Relaxed surfaces of Tb3Al6C6H2 (R-3m)

Miller indices refer to the conventional cell with roughly a = 3.5 Å, c = 61.2 Å. A slab's termination, or an adsorbate's site, needn't be the most stable one. Unless it was free, the lattice is the bulk crystal's, which may come from another functional.

A (0001) slab (6 Al, 6 C, 2 H and 3 Tb atoms), relaxed in r2SCAN:
17
Lattice="3.45 0 0 -1.725 2.9878 0 0 0 34.4701" pbc="T T F"
H 0 0 7.566
Tb 0 1.992 8.685
C 1.725 0.996 10.19
Al 0 0 10.964
C 0 0 12.939
Al 1.725 0.996 13.087
Al 0 0 14.947
C 1.725 0.996 15.549
Tb 0 1.992 17.235
C 0 0 18.921
Al 1.725 0.996 19.523
Al 0 0 21.383
C 1.725 0.996 21.531
Al 1.725 0.996 23.506
C 0 0 24.281
Tb 0 1.992 25.785
H 1.725 0.996 26.904

A (10-17) slab (24 Al, 24 C, 8 H and 12 Tb atoms), relaxed in r2SCAN:
68
Lattice="3.45 0 0 -1.725 21.5391 0 0 0 26.5783" pbc="T T F"
H 1.725 7.25 7.894
C 1.725 15.293 8.131
Al 1.725 2.353 8.306
C 0 3.434 8.649
Al 1.725 13.41 8.672
C 1.725 0.534 8.77
Tb 1.725 5.14 8.928
Tb 0 8.607 8.862
Tb 1.725 17.493 8.946
Al 0 15.188 8.965
Al 0 20.238 9.356
C 1.725 10.127 9.54
C 0 13.135 9.534
H 0 6.47 9.584
Al 0 0.678 9.682
Al 0 11.252 10.063
C 1.725 19.914 10.45
C 0 16.587 10.485
Al 0 3.381 10.806
H 0 8.322 11.018
C 1.725 4.474 11.353
C 0 1.52 11.507
Al 0 13.568 11.487
Al 1.725 16.061 11.58
Tb 0 6.252 11.818
Tb 0 18.604 11.828
Tb 1.725 9.521 11.88
Al 1.725 21.152 12.136
C 0 11.411 12.325
C 1.725 14.177 12.303
Al 1.725 1.639 12.489
H 1.725 7.418 12.466
Al 1.725 12.324 13.114
C 1.725 17.32 13.314
C 0 20.923 13.265
Al 1.725 4.38 13.464
H 1.725 9.286 14.112
Al 1.725 15.065 14.089
C 1.725 2.527 14.275
C 0 5.293 14.253
Al 0 17.091 14.442
Tb 1.725 7.183 14.698
Tb 0 10.452 14.76
Tb 1.725 19.639 14.75
Al 1.725 0.643 14.998
Al 0 3.136 15.092
C 0 15.184 15.071
C 1.725 12.23 15.225
H 0 8.382 15.56
Al 0 13.323 15.772
C 0 0.117 16.093
C 0 18.329 16.128
Al 0 5.452 16.516
Al 0 16.026 16.896
C 0 3.569 17.044
C 1.725 6.577 17.038
H 0 10.234 16.994
Al 1.725 18.005 17.222
Al 0 1.516 17.613
Tb 1.725 11.564 17.65
Tb 0 20.75 17.632
Tb 0 8.097 17.716
C 1.725 16.17 17.808
Al 1.725 3.294 17.906
C 0 13.27 17.929
Al 1.725 14.351 18.273
C 1.725 1.411 18.447
H 1.725 9.454 18.685

A (01-15) slab (24 Al, 24 C, 8 H and 12 Tb atoms), relaxed in r2SCAN:
68
Lattice="3.45 0 0 1.725 20.9793 0 0 0 26.8551" pbc="T T F"
Tb 1.725 6.028 7.994
Al 1.725 20.92 7.992
C 3.45 1.805 8.367
H 1.725 8.176 8.424
C 3.45 20.091 8.576
Al 3.45 3.67 8.748
C 3.45 11.339 8.766
Tb 1.725 18.131 9.028
Al 3.45 13.27 9.124
Al 1.725 1.45 9.203
H 3.45 6.726 9.209
Tb 3.45 9.198 9.595
Al 1.725 11.518 9.625
C 3.45 16.56 9.714
C 1.725 4.315 9.825
C 1.725 13.579 9.958
Al 1.725 15.514 10.289
Al 3.45 20.139 10.674
Tb 3.45 5.489 11.086
C 1.725 1.125 11.192
C 1.725 10.216 11.218
C 1.725 19.223 11.38
H 3.45 7.701 11.481
Al 1.725 3.057 11.595
Al 1.725 13.367 11.948
Tb 3.45 17.375 11.95
Al 3.45 0.901 12.137
H 1.725 6.213 12.314
Al 3.45 10.861 12.254
C 1.725 15.519 12.547
C 3.45 3.558 12.732
Tb 1.725 8.426 12.744
C 3.45 12.785 12.801
Al 3.45 14.729 13.425
Al 1.725 19.429 13.431
C 3.45 0.393 14.054
Tb 1.725 4.752 14.111
C 3.45 9.62 14.123
C 3.45 18.639 14.308
H 1.725 6.966 14.541
Al 3.45 2.317 14.601
Al 3.45 12.277 14.718
Tb 1.725 16.783 14.905
Al 3.45 20.79 14.907
Al 1.725 10.122 15.26
H 3.45 5.477 15.374
C 3.45 14.934 15.475
C 1.725 2.963 15.637
C 1.725 12.053 15.663
Tb 3.45 7.69 15.769
Al 1.725 14.018 16.181
Al 3.45 18.644 16.566
C 3.45 20.579 16.897
C 1.725 8.864 17.03
C 1.725 17.598 17.142
Al 1.725 1.661 17.23
Tb 3.45 3.98 17.26
H 3.45 6.453 17.646
Al 1.725 11.729 17.652
Al 1.725 20.888 17.731
Tb 3.45 16.026 17.827
C 3.45 1.839 18.089
Al 3.45 9.508 18.108
C 1.725 14.067 18.279
H 1.725 5.002 18.431
C 3.45 11.373 18.488
Tb 1.725 7.15 18.861
Al 3.45 13.237 18.863

A (11-23) slab (36 Al, 36 C, 12 H and 18 Tb atoms), relaxed in r2SCAN:
102
Lattice="5.9756 0 0 -0.9959 20.4526 0 0 0 25.5843" pbc="T T F"
Tb 2.066 12.107 7.633
C 3.921 13.226 8.04
Al -0.347 14.122 8.105
C -0.109 16.01 8.203
Al 3.949 16.425 8.362
Tb 1.985 20.355 8.549
Al -0.081 17.879 8.589
C 3.977 18.478 8.553
C 1.02 1.672 8.887
C 5.097 4.162 8.945
Al 5.08 2.261 9.008
Al 1.044 3.739 9.037
Tb 2.753 8.483 9.026
H 4.813 9.292 9.033
H 1.006 10.339 8.96
H 2.977 10.791 9.114
Al 5.34 6.029 9.211
C 1.041 6.965 9.237
Tb 5.002 11.479 9.344
C 0.978 13.3 9.552
Al 3.068 13.887 9.742
Al 0.971 15.546 9.829
C 2.908 15.864 9.916
C 1.029 18.706 10.045
Al 2.883 17.865 10.142
Tb 4.992 20.176 10.107
C 3.963 1.211 10.304
Al 2.069 2.032 10.609
Al 4.015 4.32 10.625
C 2.079 4.035 10.66
Al 1.987 6.056 10.704
C 4.002 6.641 10.736
Tb -0.112 8.381 10.784
H 2.016 9.18 10.886
H -0.059 10.578 11.109
Tb 1.982 11.391 11.111
C 3.964 12.903 11.324
Al -0.116 13.662 11.377
C -0.027 15.682 11.554
Al 3.972 15.911 11.621
Al 0.04 17.672 11.736
C 3.969 18.267 11.866
Tb 2 20.037 12.017
C 1.011 1.114 12.124
Al 5.067 1.923 12.077
C 5.012 3.914 12.305
Al 1.019 4.171 12.359
Al 4.985 5.927 12.55
C 1.014 6.476 12.575
Tb 2.947 8.225 12.644
H 4.994 9.013 12.77
H 2.974 10.421 12.814
Tb 5.02 11.209 12.94
C 0.978 12.958 13.01
Al 2.982 13.507 13.034
Al 0.973 15.263 13.226
C 2.955 15.52 13.28
Al 2.901 17.511 13.508
C 0.981 18.32 13.46
Tb 4.972 19.85 13.568
C 3.999 1.167 13.718
Al 1.951 1.762 13.848
Al 3.996 3.523 13.963
C 2.019 3.752 14.03
Al 2.108 5.772 14.207
C 4.003 6.531 14.261
Tb 0.009 8.043 14.473
H 2.051 8.856 14.475
H -0.024 10.255 14.698
Tb 2.104 11.053 14.801
C 3.965 12.794 14.849
Al 0.005 13.378 14.881
C -0.087 15.399 14.924
Al 3.953 15.114 14.959
Al -0.077 17.402 14.976
C 4.005 18.223 15.281
Al 5.085 1.569 15.442
C 0.963 0.728 15.539
Tb 1.98 19.71 15.477
C 5.059 3.57 15.668
Al 1.021 3.889 15.755
Al 4.899 5.547 15.842
C 1.014 6.135 16.032
Tb 2.965 7.955 16.24
C 0.951 12.469 16.347
Al 2.628 13.405 16.373
H 4.991 8.643 16.47
Al 0.948 15.695 16.548
H 0.986 9.095 16.624
H 3.155 10.142 16.551
Tb 5.215 10.952 16.559
C 2.871 15.272 16.639
Al 2.887 17.173 16.576
C 0.971 17.763 16.698
C 3.99 0.957 17.031
Al 2.073 1.556 16.995
Tb 4.987 19.531 17.036
Al 4.019 3.009 17.222
C 2.101 3.424 17.381
Al 2.338 5.313 17.48
C 4.046 6.208 17.544
Tb -0.074 7.327 17.951

A (11-20) slab (36 Al, 36 C, 12 H and 18 Tb atoms), relaxed in r2SCAN:
102
Lattice="5.9756 0 0 1.9919 20.3797 0 0 0 24.005" pbc="T T F"
H 2.122 9.642 7.29
H 5.845 10.738 7.29
Tb 5.972 8.494 7.549
Tb 1.995 11.886 7.549
Tb 0 0 7.755
C 2.153 4.323 7.764
C 4.108 7.171 7.801
C 3.859 13.209 7.801
C 5.814 16.057 7.764
C 4.019 1.822 7.926
Al 4.068 3.874 7.883
Al 2.448 6.195 7.873
Al 5.52 14.185 7.873
Al 3.899 16.506 7.883
C 3.948 18.557 7.926
Al 2.109 2.429 8.007
Al 5.858 17.951 8.007
Tb 2.937 8.718 9.237
H 5.049 9.444 9.224
H 2.919 10.936 9.224
Tb 5.03 11.662 9.237
Tb 2.988 0 9.339
C 1.068 6.955 9.311
C 6.899 13.425 9.311
C 0.981 1.498 9.373
Al 1.062 4.614 9.417
Al 5.001 6.35 9.371
Al 2.966 14.03 9.371
Al 6.905 15.765 9.417
C 6.987 18.882 9.373
C 5.1 4.342 9.474
C 2.868 16.037 9.474
Al 5.074 2.333 9.605
Al 2.894 18.047 9.605
C 2.053 4.377 11.132
Al 2.074 6.407 11.133
Tb 5.974 8.68 11.119
H 2.022 9.495 11.114
H 5.945 10.884 11.114
Tb 1.993 11.7 11.119
Al 5.894 13.972 11.133
C 5.915 16.002 11.132
Tb 0 0 11.22
C 4.014 1.606 11.213
Al 2.056 2.38 11.154
Al 4.04 4.556 11.165
C 4.043 6.971 11.159
C 3.924 13.408 11.159
Al 3.927 15.824 11.165
Al 5.911 18 11.154
C 3.953 18.774 11.213
Tb 2.988 0 12.785
C 1.026 1.606 12.792
Al 1.052 4.556 12.84
C 1.056 6.971 12.846
C 6.912 13.408 12.846
Al 6.915 15.824 12.84
C 6.941 18.774 12.792
Al 5.044 2.38 12.851
C 5.041 4.377 12.873
Al 5.061 6.407 12.872
Tb 2.986 8.68 12.886
H 5.01 9.495 12.891
H 2.958 10.884 12.891
Tb 4.981 11.7 12.886
Al 2.906 13.972 12.872
C 2.927 16.002 12.873
Al 2.924 18 12.851
Al 2.086 2.333 14.4
Al 5.881 18.047 14.4
C 2.112 4.342 14.531
C 5.855 16.037 14.531
C 3.969 1.498 14.632
Al 4.05 4.614 14.588
Al 2.013 6.35 14.634
Al 5.954 14.03 14.634
Al 3.917 15.765 14.588
C 3.999 18.882 14.632
Tb 0 0 14.666
C 4.056 6.955 14.694
C 3.911 13.425 14.694
Tb 5.925 8.718 14.768
H 2.061 9.444 14.781
H 5.907 10.936 14.781
Tb 2.043 11.662 14.768
Al 5.097 2.429 15.998
Al 2.871 17.951 15.998
C 1.031 1.822 16.079
Al 1.081 3.874 16.122
Al 5.435 6.195 16.132
Al 2.532 14.185 16.132
Al 6.887 16.506 16.122
C 6.936 18.557 16.079
Tb 2.988 0 16.25
C 5.141 4.323 16.241
C 1.12 7.171 16.204
C 6.847 13.209 16.204
C 2.827 16.057 16.241
Tb 2.985 8.494 16.456
Tb 4.983 11.886 16.456
H 5.11 9.642 16.715
H 2.858 10.738 16.715
